Relaxed surfaces of CoTi2O5 (Cmcm)

Miller indices refer to the conventional cell with roughly a = 3.7 Å, b = 9.7 Å, c = 10.1 Å. A slab's termination, or an adsorbate's site, needn't be the most stable one. Unless it was free, the lattice is the bulk crystal's, which may come from another functional.

A (023) slab with H added as an adsorbate (Co12HO60Ti24, net moment 1 μB), relaxed in r2SCAN+U with the first 32 atoms held:
97
Lattice="7.4494 0 0 1.8626 17.7863 0 0 0 22.6164" pbc="T T F"
O 1.86 6.672 6.093
O 5.584 6.673 6.095
O 3.723 0.872 6.506
O 7.446 0.872 6.504
O 1.86 3.644 6.607
O 5.585 3.644 6.607
O 3.722 8.887 6.815
O 7.448 8.887 6.815
Co 3.723 2.817 6.888
Co 7.448 2.816 6.888
O 1.86 14.842 6.938
O 5.585 14.841 6.939
Ti 1.86 8.208 7.078
Ti 5.585 8.209 7.079
O 3.722 16.578 7.292
O 7.447 16.579 7.298
Ti 1.86 17.157 7.295
Ti 5.584 17.157 7.295
Ti 1.86 5.32 7.361
Ti 5.585 5.319 7.361
Ti 3.72 14.509 7.444
Ti 7.445 14.508 7.445
Co 3.723 10.686 7.744
Co 7.447 10.686 7.745
O 3.722 5.113 7.86
O 7.448 5.114 7.861
O 3.723 12.714 7.851
O 7.447 12.713 7.851
O 1.86 10.123 8.314
O 5.585 10.122 8.313
O 1.861 7.2 8.507
O 5.585 7.199 8.507
O 3.737 2.589 8.878
O 7.432 2.589 8.877
O 1.849 17.485 9.166
O 5.595 17.484 9.166
O 3.715 14.783 9.261
O 7.449 14.777 9.261
O 1.861 4.716 9.518
O 5.585 4.739 9.545
Ti 3.721 4.318 9.75
Ti 7.449 4.319 9.749
Co 3.722 16.756 9.702
Co 7.447 16.75 9.717
Ti 3.715 12.998 9.937
Ti 7.449 12.97 9.887
O 3.765 10.999 10.008
O 7.401 10.988 10.005
O 5.589 12.649 10.15
Ti 1.859 10.473 10.238
Ti 5.578 10.494 10.171
O 1.851 12.623 10.157
Ti 3.703 1.474 10.343
Ti 7.465 1.475 10.343
Co 1.86 6.777 10.394
Co 5.584 6.768 10.406
O 1.859 1.009 10.57
O 5.584 1.013 10.634
O 5.579 8.74 10.855
O 3.697 6.022 10.963
O 7.473 6.023 10.962
O 1.862 8.696 10.952
O 3.709 3.149 11.236
O 7.46 3.15 11.236
O 3.72 16.334 11.601
O 7.448 16.302 11.626
O 3.718 13.435 11.833
O 7.45 13.438 11.845
O 3.717 0.618 12.259
O 7.451 0.621 12.26
O 5.583 10.792 12.31
O 1.859 10.785 12.414
Co 1.877 12.787 12.384
Co 5.566 12.8 12.361
Ti 5.584 0.52 12.664
Ti 1.857 8.989 12.746
Ti 5.582 8.992 12.688
Ti 1.86 0.391 12.757
Ti 3.719 6.368 12.836
Ti 7.451 6.368 12.835
O 5.585 6.894 12.753
O 1.86 6.905 12.901
Ti 7.447 15.131 12.894
Ti 3.719 15.281 12.997
Co 3.675 2.96 13.222
Co 7.494 2.958 13.221
O 3.756 8.604 13.234
O 7.415 8.604 13.231
O 1.852 14.637 13.317
O 5.592 14.637 13.312
O 1.86 2.077 13.525
O 5.583 2.098 13.508
O 3.734 4.865 13.648
O 7.435 4.864 13.646
O 3.721 16.828 14.016
O 7.446 16.858 14.035
H 7.463 16.995 14.985

A (023) slab with H added as an adsorbate (Co12HO60Ti24, net moment 1 μB), relaxed in r2SCAN+U with the first 32 atoms held:
97
Lattice="7.4494 0 0 1.8626 17.7863 0 0 0 22.6164" pbc="T T F"
O 1.86 6.672 6.093
O 5.584 6.673 6.095
O 3.723 0.872 6.506
O 7.446 0.872 6.504
O 1.86 3.644 6.607
O 5.585 3.644 6.607
O 3.722 8.887 6.815
O 7.448 8.887 6.815
Co 3.723 2.817 6.888
Co 7.448 2.816 6.888
O 1.86 14.842 6.938
O 5.585 14.841 6.939
Ti 1.86 8.208 7.078
Ti 5.585 8.209 7.079
O 3.722 16.578 7.292
O 7.447 16.579 7.298
Ti 1.86 17.157 7.295
Ti 5.584 17.157 7.295
Ti 1.86 5.32 7.361
Ti 5.585 5.319 7.361
Ti 3.72 14.509 7.444
Ti 7.445 14.508 7.445
Co 3.723 10.686 7.744
Co 7.447 10.686 7.745
O 3.722 5.113 7.86
O 7.448 5.114 7.861
O 3.723 12.714 7.851
O 7.447 12.713 7.851
O 1.86 10.123 8.314
O 5.585 10.122 8.313
O 1.861 7.2 8.507
O 5.585 7.199 8.507
O 3.717 2.594 8.883
O 7.455 2.597 8.884
O 1.859 17.497 9.162
O 5.58 17.488 9.162
O 3.714 14.782 9.266
O 7.455 14.779 9.268
O 5.592 4.735 9.534
O 1.856 4.754 9.568
Ti 7.443 4.276 9.73
Co 3.719 16.763 9.712
Co 7.445 16.761 9.71
Ti 3.73 4.29 9.75
Ti 3.734 13.011 9.942
Ti 7.44 13.008 9.942
O 7.452 10.944 10.025
O 3.725 10.956 10.019
O 1.862 12.573 10.109
O 5.588 12.614 10.095
Ti 5.587 10.439 10.221
Ti 1.867 10.495 10.166
Ti 7.441 1.45 10.377
Ti 3.717 1.458 10.368
Co 1.897 6.763 10.394
Co 5.561 6.81 10.383
O 1.853 1.018 10.587
O 5.58 1.011 10.58
O 1.93 8.738 10.833
O 5.574 8.742 10.857
O 3.772 6.028 10.98
O 7.408 6.122 10.982
O 3.728 3.155 11.241
O 7.425 3.171 11.242
O 3.706 16.352 11.608
O 7.45 16.352 11.608
O 3.715 13.436 11.802
O 7.455 13.434 11.802
O 5.58 10.845 12.243
O 3.715 0.636 12.266
O 7.438 0.658 12.271
O 1.863 10.789 12.288
Co 5.584 12.845 12.349
Co 1.86 12.827 12.355
O 1.874 6.841 12.718
Ti 1.911 8.989 12.668
Ti 1.859 0.401 12.763
Ti 5.569 0.398 12.761
Ti 3.727 6.358 12.842
Ti 7.455 6.523 12.769
Ti 5.567 9.043 12.806
O 5.602 6.877 12.969
Ti 3.716 15.301 13.015
Ti 7.447 15.299 13.014
Co 7.425 2.83 13.201
Co 3.71 2.911 13.229
O 7.554 8.493 13.182
O 3.626 8.548 13.276
O 1.858 14.644 13.3
O 5.583 14.655 13.288
O 1.85 2.096 13.523
O 5.571 2.1 13.518
O 3.592 4.859 13.667
O 7.74 4.868 13.724
H 1.219 4.829 14.007
O 3.719 16.845 14.019
O 7.442 16.845 14.018

A (023) slab with H added as an adsorbate (Co12HO60Ti24, net moment 1 μB), relaxed in r2SCAN+U with the first 32 atoms held:
97
Lattice="7.4494 0 0 1.8626 17.7863 0 0 0 22.6164" pbc="T T F"
O 1.86 6.672 6.093
O 5.584 6.673 6.095
O 3.723 0.872 6.506
O 7.446 0.872 6.504
O 1.86 3.644 6.607
O 5.585 3.644 6.607
O 3.722 8.887 6.815
O 7.448 8.887 6.815
Co 3.723 2.817 6.888
Co 7.448 2.816 6.888
O 1.86 14.842 6.938
O 5.585 14.841 6.939
Ti 1.86 8.208 7.078
Ti 5.585 8.209 7.079
O 3.722 16.578 7.292
O 7.447 16.579 7.298
Ti 1.86 17.157 7.295
Ti 5.584 17.157 7.295
Ti 1.86 5.32 7.361
Ti 5.585 5.319 7.361
Ti 3.72 14.509 7.444
Ti 7.445 14.508 7.445
Co 3.723 10.686 7.744
Co 7.447 10.686 7.745
O 3.722 5.113 7.86
O 7.448 5.114 7.861
O 3.723 12.714 7.851
O 7.447 12.713 7.851
O 1.86 10.123 8.314
O 5.585 10.122 8.313
O 1.861 7.2 8.507
O 5.585 7.199 8.507
O 3.721 2.586 8.881
O 7.449 2.588 8.882
O 1.86 17.506 9.153
O 5.584 17.494 9.159
O 3.726 14.786 9.263
O 7.442 14.789 9.263
O 1.862 4.732 9.533
O 5.584 4.729 9.532
Ti 3.722 4.286 9.747
Ti 7.449 4.289 9.745
Co 3.716 16.771 9.667
Co 7.452 16.769 9.667
Ti 3.729 13.011 9.937
Ti 7.441 13.013 9.939
O 3.721 10.91 10.038
O 7.45 10.911 10.041
Ti 1.86 10.502 10.17
Ti 5.585 10.492 10.161
O 5.582 12.541 10.182
O 1.865 12.579 10.236
Ti 3.722 1.456 10.366
Ti 7.445 1.462 10.37
Co 1.861 6.76 10.395
Co 5.585 6.752 10.392
O 1.858 1.011 10.601
O 5.585 1.014 10.599
O 1.86 8.744 10.856
O 5.587 8.728 10.851
O 3.723 6.032 10.959
O 7.448 6.033 10.956
O 3.721 3.145 11.242
O 7.447 3.154 11.24
O 3.646 16.33 11.555
O 7.521 16.331 11.557
O 3.797 13.458 11.952
O 7.371 13.46 11.96
O 3.722 0.585 12.248
O 7.446 0.638 12.277
O 1.861 10.793 12.322
O 5.584 10.761 12.321
Co 5.582 12.73 12.393
Co 1.863 12.818 12.376
Ti 1.859 8.996 12.68
Ti 5.587 8.969 12.675
Ti 1.863 0.426 12.75
Ti 5.579 0.422 12.754
Ti 7.451 6.348 12.824
Ti 3.72 6.359 12.825
O 1.858 6.919 12.813
O 5.588 6.909 12.823
Ti 3.62 15.306 12.945
Ti 7.55 15.3 12.943
Co 3.722 2.936 13.235
Co 7.445 2.912 13.228
O 3.721 8.628 13.188
O 7.45 8.635 13.189
O 1.86 14.663 13.316
O 1.872 2.083 13.524
O 5.57 2.083 13.525
O 7.453 4.846 13.621
O 3.718 4.863 13.634
O 5.586 14.729 13.585
O 3.743 16.815 13.991
O 7.427 16.812 13.991
H 5.585 15.141 14.464

A (023) slab with H added as an adsorbate (Co12HO60Ti24, net moment 1 μB), relaxed in r2SCAN+U with the first 32 atoms held:
97
Lattice="7.4494 0 0 1.8626 17.7863 0 0 0 22.6164" pbc="T T F"
O 1.86 6.672 6.093
O 5.584 6.673 6.095
O 3.723 0.872 6.506
O 7.446 0.872 6.504
O 1.86 3.644 6.607
O 5.585 3.644 6.607
O 3.722 8.887 6.815
O 7.448 8.887 6.815
Co 3.723 2.817 6.888
Co 7.448 2.816 6.888
O 1.86 14.842 6.938
O 5.585 14.841 6.939
Ti 1.86 8.208 7.078
Ti 5.585 8.209 7.079
O 3.722 16.578 7.292
O 7.447 16.579 7.298
Ti 1.86 17.157 7.295
Ti 5.584 17.157 7.295
Ti 1.86 5.32 7.361
Ti 5.585 5.319 7.361
Ti 3.72 14.509 7.444
Ti 7.445 14.508 7.445
Co 3.723 10.686 7.744
Co 7.447 10.686 7.745
O 3.722 5.113 7.86
O 7.448 5.114 7.861
O 3.723 12.714 7.851
O 7.447 12.713 7.851
O 1.86 10.123 8.314
O 5.585 10.122 8.313
O 1.861 7.2 8.507
O 5.585 7.199 8.507
O 3.72 2.587 8.881
O 7.448 2.59 8.881
O 1.862 17.507 9.151
O 5.584 17.495 9.158
O 3.722 14.792 9.268
O 7.445 14.791 9.269
O 1.862 4.731 9.528
O 5.584 4.727 9.527
Ti 3.722 4.294 9.744
Ti 7.449 4.298 9.742
Co 3.718 16.784 9.663
Co 7.452 16.784 9.662
O 5.585 12.592 9.949
Ti 3.762 13.044 9.98
Ti 7.408 13.044 9.982
O 3.722 10.963 10.054
O 7.448 10.963 10.055
Ti 1.86 10.519 10.156
Ti 5.585 10.506 10.186
O 1.86 12.599 10.153
Ti 3.723 1.467 10.368
Ti 7.448 1.473 10.37
Co 1.861 6.767 10.396
Co 5.585 6.756 10.391
O 1.86 1.02 10.6
O 5.587 1.02 10.598
O 5.587 8.73 10.822
O 1.86 8.761 10.836
O 3.722 6.031 10.949
O 7.448 6.032 10.945
O 3.724 3.15 11.244
O 7.448 3.16 11.239
O 3.645 16.346 11.548
O 7.529 16.347 11.548
O 3.786 13.494 11.823
O 7.385 13.493 11.825
O 3.724 0.581 12.246
O 7.448 0.649 12.28
O 1.862 10.814 12.296
O 5.584 10.762 12.275
Co 1.861 12.825 12.309
Ti 1.865 0.428 12.747
Ti 5.582 0.43 12.748
Ti 1.859 9.009 12.662
Ti 5.588 8.984 12.657
Co 5.585 12.658 12.674
Ti 3.721 6.371 12.813
Ti 7.451 6.357 12.812
O 1.858 6.926 12.775
O 5.589 6.91 12.797
Ti 3.629 15.305 12.926
Ti 7.543 15.306 12.927
Co 7.45 2.92 13.227
Co 3.723 2.952 13.237
O 3.712 8.63 13.173
O 7.46 8.64 13.175
O 1.861 14.642 13.278
O 1.878 2.083 13.523
O 5.568 2.086 13.523
O 5.586 14.715 13.538
O 3.713 4.879 13.633
O 7.459 4.857 13.616
O 3.736 16.799 13.98
O 7.437 16.801 13.98
H 5.584 15.041 14.45

A (023) slab with H added as an adsorbate (Co12HO60Ti24, net moment 1 μB), relaxed in r2SCAN+U with the first 32 atoms held:
97
Lattice="7.4494 0 0 1.8626 17.7863 0 0 0 22.6164" pbc="T T F"
O 1.86 6.672 6.093
O 5.584 6.673 6.095
O 3.723 0.872 6.506
O 7.446 0.872 6.504
O 1.86 3.644 6.607
O 5.585 3.644 6.607
O 3.722 8.887 6.815
O 7.448 8.887 6.815
Co 3.723 2.817 6.888
Co 7.448 2.816 6.888
O 1.86 14.842 6.938
O 5.585 14.841 6.939
Ti 1.86 8.208 7.078
Ti 5.585 8.209 7.079
O 3.722 16.578 7.292
O 7.447 16.579 7.298
Ti 1.86 17.157 7.295
Ti 5.584 17.157 7.295
Ti 1.86 5.32 7.361
Ti 5.585 5.319 7.361
Ti 3.72 14.509 7.444
Ti 7.445 14.508 7.445
Co 3.723 10.686 7.744
Co 7.447 10.686 7.745
O 3.722 5.113 7.86
O 7.448 5.114 7.861
O 3.723 12.714 7.851
O 7.447 12.713 7.851
O 1.86 10.123 8.314
O 5.585 10.122 8.313
O 1.861 7.2 8.507
O 5.585 7.199 8.507
O 3.733 2.587 8.877
O 7.435 2.586 8.876
O 1.854 17.489 9.17
O 5.59 17.489 9.17
O 3.72 14.774 9.275
O 7.447 14.805 9.253
O 1.86 4.727 9.528
O 5.585 4.731 9.531
Ti 3.723 4.301 9.747
Ti 7.446 4.301 9.746
Co 3.721 16.75 9.712
Co 7.446 16.744 9.73
Ti 7.448 13.004 9.909
O 3.723 10.9 10.015
Ti 3.723 13.004 9.953
O 7.448 10.896 10.051
Ti 1.859 10.5 10.165
Ti 5.586 10.501 10.165
O 1.902 12.54 10.204
O 5.545 12.539 10.206
Ti 3.704 1.46 10.345
Ti 7.464 1.459 10.346
Co 1.861 6.766 10.398
Co 5.584 6.766 10.397
O 1.859 1.015 10.571
O 5.584 1.005 10.634
O 1.868 8.741 10.859
O 5.579 8.74 10.86
O 3.722 6.03 10.952
O 7.447 6.03 10.952
O 3.716 3.15 11.234
O 7.453 3.149 11.234
O 3.721 16.348 11.616
O 7.436 16.299 11.65
O 3.723 13.461 11.867
O 7.442 13.418 11.959
O 3.718 0.632 12.262
O 7.449 0.628 12.259
O 1.874 10.786 12.327
O 5.57 10.785 12.33
Co 1.883 12.819 12.39
Co 5.557 12.814 12.401
Ti 5.584 0.511 12.675
Ti 1.863 9.002 12.681
Ti 5.582 9.001 12.681
Ti 1.859 0.393 12.765
Ti 3.722 6.367 12.82
Ti 7.448 6.37 12.818
O 1.86 6.914 12.795
O 5.585 6.911 12.799
Ti 7.442 15.122 12.922
Ti 3.719 15.289 13.017
Co 3.674 2.951 13.217
Co 7.494 2.954 13.217
O 3.722 8.619 13.2
O 7.448 8.628 13.191
O 1.864 14.66 13.352
O 5.576 14.661 13.357
O 1.857 2.089 13.524
O 5.586 2.102 13.507
O 3.715 4.869 13.634
O 7.456 4.872 13.632
O 3.718 16.854 14.03
O 7.452 16.876 14.056
H 7.507 17.03 15

A (023) slab with H added as an adsorbate (Co12HO60Ti24, net moment 1 μB), relaxed in r2SCAN+U with the first 32 atoms held:
97
Lattice="7.4494 0 0 1.8626 17.7863 0 0 0 22.6164" pbc="T T F"
O 1.86 6.672 6.093
O 5.584 6.673 6.095
O 3.723 0.872 6.506
O 7.446 0.872 6.504
O 1.86 3.644 6.607
O 5.585 3.644 6.607
O 3.722 8.887 6.815
O 7.448 8.887 6.815
Co 3.723 2.817 6.888
Co 7.448 2.816 6.888
O 1.86 14.842 6.938
O 5.585 14.841 6.939
Ti 1.86 8.208 7.078
Ti 5.585 8.209 7.079
O 3.722 16.578 7.292
O 7.447 16.579 7.298
Ti 1.86 17.157 7.295
Ti 5.584 17.157 7.295
Ti 1.86 5.32 7.361
Ti 5.585 5.319 7.361
Ti 3.72 14.509 7.444
Ti 7.445 14.508 7.445
Co 3.723 10.686 7.744
Co 7.447 10.686 7.745
O 3.722 5.113 7.86
O 7.448 5.114 7.861
O 3.723 12.714 7.851
O 7.447 12.713 7.851
O 1.86 10.123 8.314
O 5.585 10.122 8.313
O 1.861 7.2 8.507
O 5.585 7.199 8.507
O 3.736 2.586 8.884
O 7.433 2.587 8.885
O 3.721 14.809 9.25
O 1.848 17.492 9.167
O 5.596 17.491 9.167
O 7.446 14.774 9.276
O 1.86 4.732 9.519
O 5.585 4.728 9.538
Ti 3.72 4.304 9.743
Ti 7.45 4.303 9.742
Co 7.447 16.748 9.712
Co 3.722 16.755 9.673
Ti 3.723 13.014 9.925
O 7.448 10.903 10.017
Ti 7.447 13.006 9.957
O 3.723 10.904 10.05
Ti 1.863 10.506 10.163
Ti 5.584 10.506 10.161
O 1.819 12.542 10.205
O 5.627 12.544 10.203
Ti 3.72 1.461 10.357
Ti 7.447 1.461 10.359
Co 1.859 6.771 10.398
Co 5.585 6.77 10.399
O 1.859 0.982 10.56
O 5.583 1.021 10.624
O 3.719 6.033 10.948
O 1.856 8.743 10.86
O 5.589 8.746 10.856
O 7.449 6.033 10.951
O 3.677 3.157 11.236
O 7.491 3.156 11.237
O 3.72 16.326 11.608
O 7.443 16.367 11.622
O 7.448 13.464 11.868
O 3.715 13.433 11.957
O 3.686 0.676 12.315
O 7.479 0.672 12.312
O 1.847 10.787 12.331
O 5.599 10.791 12.328
Co 1.844 12.826 12.397
Co 5.594 12.831 12.384
Ti 1.858 0.211 12.663
Ti 1.859 9.006 12.679
Ti 5.586 9.009 12.677
Ti 5.584 0.39 12.761
Ti 3.723 6.375 12.814
Ti 7.445 6.378 12.816
O 1.861 6.911 12.799
O 5.582 6.915 12.784
Ti 3.718 15.176 12.994
Ti 7.444 15.288 13.02
Co 3.806 2.964 13.202
Co 7.358 2.971 13.204
O 3.724 8.626 13.187
O 7.447 8.616 13.194
O 1.853 14.669 13.35
O 5.587 14.667 13.345
O 5.585 2.099 13.522
O 3.739 4.874 13.632
O 7.428 4.879 13.637
O 1.856 2.152 13.699
O 3.722 16.817 13.99
O 7.445 16.861 14.023
H 1.857 2.013 14.653

A (023) slab with H added as an adsorbate (Co12HO60Ti24, net moment 1 μB), relaxed in r2SCAN+U with the first 32 atoms held:
97
Lattice="7.4494 0 0 1.8626 17.7863 0 0 0 22.6164" pbc="T T F"
O 1.86 6.672 6.093
O 5.584 6.673 6.095
O 3.723 0.872 6.506
O 7.446 0.872 6.504
O 1.86 3.644 6.607
O 5.585 3.644 6.607
O 3.722 8.887 6.815
O 7.448 8.887 6.815
Co 3.723 2.817 6.888
Co 7.448 2.816 6.888
O 1.86 14.842 6.938
O 5.585 14.841 6.939
Ti 1.86 8.208 7.078
Ti 5.585 8.209 7.079
O 3.722 16.578 7.292
O 7.447 16.579 7.298
Ti 1.86 17.157 7.295
Ti 5.584 17.157 7.295
Ti 1.86 5.32 7.361
Ti 5.585 5.319 7.361
Ti 3.72 14.509 7.444
Ti 7.445 14.508 7.445
Co 3.723 10.686 7.744
Co 7.447 10.686 7.745
O 3.722 5.113 7.86
O 7.448 5.114 7.861
O 3.723 12.714 7.851
O 7.447 12.713 7.851
O 1.86 10.123 8.314
O 5.585 10.122 8.313
O 1.861 7.2 8.507
O 5.585 7.199 8.507
O 3.736 2.586 8.884
O 7.434 2.587 8.884
O 1.859 17.492 9.166
O 5.586 17.492 9.167
O 3.721 14.775 9.273
O 7.446 14.807 9.252
O 1.861 4.731 9.523
O 5.585 4.729 9.537
Ti 3.721 4.302 9.743
Ti 7.45 4.303 9.743
Co 3.722 16.748 9.675
Co 7.447 16.753 9.709
Ti 3.722 12.996 9.938
Ti 7.446 13.021 9.937
O 3.723 10.903 10.015
O 7.447 10.908 10.05
Ti 1.856 10.508 10.165
Ti 5.589 10.507 10.164
O 1.899 12.545 10.202
O 5.545 12.55 10.2
Ti 3.725 1.459 10.356
Ti 7.444 1.46 10.356
Co 1.861 6.771 10.398
Co 5.584 6.77 10.398
O 1.86 0.992 10.568
O 5.585 1.01 10.614
O 7.449 6.033 10.949
O 1.864 8.744 10.859
O 5.582 8.745 10.854
O 3.721 6.033 10.951
O 3.69 3.155 11.237
O 7.48 3.156 11.236
O 3.72 16.343 11.604
O 7.451 16.347 11.621
O 3.721 13.459 11.874
O 7.454 13.441 11.952
O 3.693 0.671 12.309
O 7.478 0.674 12.311
O 1.871 10.788 12.33
O 5.576 10.79 12.322
Co 1.857 12.827 12.398
Co 5.592 12.833 12.383
Ti 1.86 0.228 12.649
Ti 1.862 9.006 12.679
Ti 5.584 9.008 12.676
Ti 5.585 0.37 12.772
Ti 3.724 6.374 12.817
Ti 7.446 6.374 12.815
O 1.86 6.909 12.802
O 5.586 6.916 12.787
Ti 3.723 15.208 13.007
Ti 7.45 15.253 13.003
Co 3.817 2.963 13.204
Co 7.353 2.962 13.203
O 3.723 8.619 13.192
O 7.447 8.625 13.187
O 5.564 14.667 13.347
O 1.884 14.668 13.354
O 5.585 2.086 13.531
O 3.744 4.874 13.634
O 7.427 4.873 13.632
O 1.862 2.153 13.696
O 3.724 16.834 13.988
O 7.447 16.84 14.02
H 1.861 2.002 14.65
